Relaxed structures: Fm-3m ZrO2(111) on R-3m RbDyO2(0001)

2 cells of ZrO2(111) on 2 of RbDyO2(0001), with [10-1] along [11-20]; the film is strained by −3.5% and −3.5% in the plane and +4.2% along its normal. The learned potential PET-MAD placed the film on the substrate, for up to three pairs of terminations. DFT then relaxed up to 6 Å on each side of the interface, with the rest of the substrate held and the rest of the film rigid, and the same atoms of each slab alone.

The interface (6 Dy, 40 O, 6 Rb and 14 Zr atoms), relaxed in r2SCAN+rVV10:
66
Lattice="-1.7332 3.002 0 -5.1997 -3.002 0 0 0 56" pbc="T T F"
Rb -3.597 -0.077 7.156
O -1.802 -1.038 8.991
O -5.159 -0.974 9.102
Dy -1.727 1.007 10.086
Dy -3.483 -2.008 10.233
O -0.04 -0.021 11.302
O -3.446 0.015 11.354
Rb -5.2 -1.001 13.4
Rb -1.733 -1.001 13.4
O -3.466 -2.001 15.494
O -1.733 1.001 15.494
Dy -3.466 0 16.638
Dy 0 0 16.638
O -5.2 -1.001 17.783
O -1.733 -1.001 17.783
Rb -3.466 -2.001 19.876
Rb -1.733 1.001 19.876
O -3.495 -0.017 21.926
O -5.165 -2.982 21.985
Dy -1.725 -0.996 23.042
Dy -5.214 -1.009 23.191
O -1.785 0.971 24.163
O -3.401 -1.964 24.27
Rb -3.358 0.064 26.108
O -3.366 2.054 28.806
O -5.027 -0.906 28.865
Zr -5.061 1.076 29.742
Zr -1.595 1.076 29.724
O -6.825 0.057 30.471
O -3.297 0.093 30.525
O -5.083 1.063 31.928
O -1.57 1.09 31.956
Zr -6.794 0.075 32.769
Zr -3.326 0.076 32.753
O -3.339 2.07 33.526
O -5.047 -0.918 33.55
O -6.793 0.076 35.028
O -3.326 0.076 35.028
Zr -5.06 -0.925 35.817
Zr -3.326 2.077 35.817
O -5.059 1.076 36.604
O -1.593 1.076 36.604
O -5.059 -0.925 38.086
O -3.326 2.077 38.086
Zr -5.06 1.076 38.875
Zr -1.593 1.076 38.875
O -6.793 0.075 39.662
O -3.326 0.075 39.662
O -5.059 1.077 41.144
O -1.593 1.077 41.144
Zr -6.793 0.075 41.933
Zr -3.326 0.075 41.933
O -5.059 -0.926 42.72
O -3.326 2.076 42.72
O -6.794 0.074 44.196
O -3.327 0.074 44.196
Zr -5.059 -0.925 44.982
Zr -3.326 2.078 44.982
O -5.061 1.074 45.775
O -1.594 1.074 45.775
O -5.06 -0.927 47.204
O -3.327 2.075 47.204
Zr -5.057 1.074 47.999
Zr -1.59 1.074 47.999
O -6.795 0.072 48.859
O -3.329 0.072 48.859

The strained slab of Fm-3m ZrO2(111) alone (28 O and 14 Zr atoms), relaxed in r2SCAN+rVV10:
42
Lattice="-1.7332 3.002 0 -5.1997 -3.002 0 0 0 33.6" pbc="T T F"
O -5.061 -0.923 6.798
O -3.328 2.078 6.797
Zr -5.062 1.078 7.654
Zr -1.596 1.078 7.655
O -6.795 0.077 8.446
O -3.328 0.077 8.447
O -5.062 1.078 9.88
O -1.595 1.079 9.881
Zr -6.795 0.077 10.677
Zr -3.329 0.077 10.677
O -5.062 -0.923 11.471
O -3.329 2.079 11.47
O -6.795 0.079 12.954
O -3.329 0.079 12.954
Zr -5.062 -0.923 13.742
Zr -3.329 2.079 13.742
O -5.062 1.078 14.529
O -1.596 1.078 14.529
O -5.062 -0.922 16.012
O -3.329 2.08 16.012
Zr -5.062 1.079 16.8
Zr -1.596 1.079 16.8
O -6.795 0.078 17.587
O -3.329 0.078 17.587
O -5.062 1.079 19.07
O -1.596 1.079 19.07
Zr -6.796 0.078 19.858
Zr -3.329 0.078 19.858
O -5.062 -0.923 20.645
O -3.329 2.079 20.645
O -6.797 0.077 22.122
O -3.33 0.077 22.122
Zr -5.062 -0.922 22.908
Zr -3.329 2.08 22.908
O -5.063 1.076 23.7
O -1.597 1.076 23.7
O -5.063 -0.925 25.13
O -3.33 2.077 25.13
Zr -5.06 1.077 25.924
Zr -1.593 1.077 25.924
O -6.798 0.075 26.785
O -3.331 0.075 26.785
